Relaxed structures: Pm-3m MgPd(110) on Pm-3m ErMg(110)

3 cells of MgPd(110) on 2 of ErMg(110), with [1-11] along [1-10]; the film is strained by −2.6% and −2.6% in the plane and +2.1% along its normal. The learned potential PET-MAD placed the film on the substrate, for up to three pairs of terminations. DFT then relaxed up to 6 Å on each side of the interface, with the rest of the substrate held and the rest of the film rigid, and the same atoms of each slab alone.

The interface (10 Er, 28 Mg and 18 Pd atoms), relaxed in r2SCAN+rVV10:
56
Lattice="0 5.3012 0 -7.497 0 0 0 0 38.4" pbc="T T F"
Mg -5.624 2.641 6.784
Mg -1.876 2.641 6.784
Er -3.749 5.29 6.938
Er -0.001 5.29 6.938
Er -3.754 2.649 9.473
Er -0.005 2.649 9.473
Mg -5.622 0 9.557
Mg -1.874 0 9.557
Er -3.749 0 12.207
Er 0 0 12.207
Mg -5.623 2.651 12.207
Mg -1.874 2.651 12.207
Mg -5.641 0.013 14.877
Er -3.747 2.654 14.889
Er 0 2.654 14.871
Mg -1.854 5.295 14.877
Er -3.746 0.004 17.514
Mg -5.641 2.589 17.535
Mg -1.853 2.718 17.539
Er -7.495 0.002 17.561
Pd -7.49 2.654 19.55
Pd -5.107 0.904 19.769
Pd -2.368 4.41 19.767
Mg -2.491 1.74 20.248
Mg -4.984 3.573 20.24
Mg -7.484 0.005 20.505
Mg -3.737 0.004 22.297
Mg -6.239 1.808 22.378
Mg -1.235 3.501 22.378
Pd -3.737 2.655 22.537
Pd -1.251 0.875 22.632
Pd -6.223 4.434 22.632
Pd -4.976 0.881 24.722
Pd -2.498 4.427 24.721
Mg -7.486 0.003 24.816
Mg -2.496 1.781 24.796
Pd -7.486 2.654 24.761
Mg -4.979 3.527 24.797
Mg -3.737 0.003 27.047
Pd -1.238 0.887 27.047
Mg -6.236 1.771 27.047
Pd -3.737 2.654 27.047
Mg -1.238 3.538 27.047
Pd -6.236 4.421 27.047
Mg -7.486 0.006 29.271
Pd -4.985 0.89 29.307
Mg -2.488 1.773 29.271
Pd -7.484 2.657 29.307
Mg -4.987 3.54 29.271
Pd -2.486 4.424 29.307
Pd -1.237 0.894 31.406
Pd -3.736 2.661 31.406
Pd -6.235 4.428 31.406
Mg -3.737 0.012 31.674
Mg -6.236 1.779 31.674
Mg -1.238 3.546 31.674

The strained slab of Pm-3m MgPd(110) alone (18 Mg and 18 Pd atoms), relaxed in r2SCAN+rVV10:
36
Lattice="0 5.3012 0 -7.497 0 0 0 0 25.6" pbc="T T F"
Mg -7.482 0.005 6.934
Mg -2.484 1.772 6.934
Mg -4.983 3.539 6.934
Pd -4.983 0.888 7.299
Pd -7.482 2.655 7.299
Pd -2.484 4.422 7.299
Pd -1.235 0.887 9.349
Pd -3.734 2.654 9.349
Pd -6.233 4.421 9.349
Mg -3.735 0.003 9.43
Mg -6.234 1.77 9.43
Mg -1.236 3.537 9.43
Mg -7.484 0.001 11.627
Mg -2.486 1.768 11.627
Mg -4.985 3.535 11.627
Pd -4.985 0.885 11.693
Pd -7.484 2.652 11.693
Pd -2.486 4.419 11.693
Pd -1.237 0.883 13.93
Mg -6.235 1.766 13.93
Pd -3.736 2.65 13.93
Mg -1.237 3.533 13.93
Pd -6.235 4.417 13.93
Mg -3.736 5.3 13.93
Mg -7.485 0.001 16.153
Pd -4.984 0.886 16.189
Mg -2.487 1.768 16.153
Pd -7.483 2.653 16.189
Mg -4.986 3.535 16.153
Pd -2.485 4.42 16.189
Pd -1.236 0.89 18.288
Pd -3.735 2.657 18.288
Pd -6.234 4.424 18.288
Mg -3.736 0.007 18.556
Mg -6.235 1.774 18.556
Mg -1.236 3.542 18.556
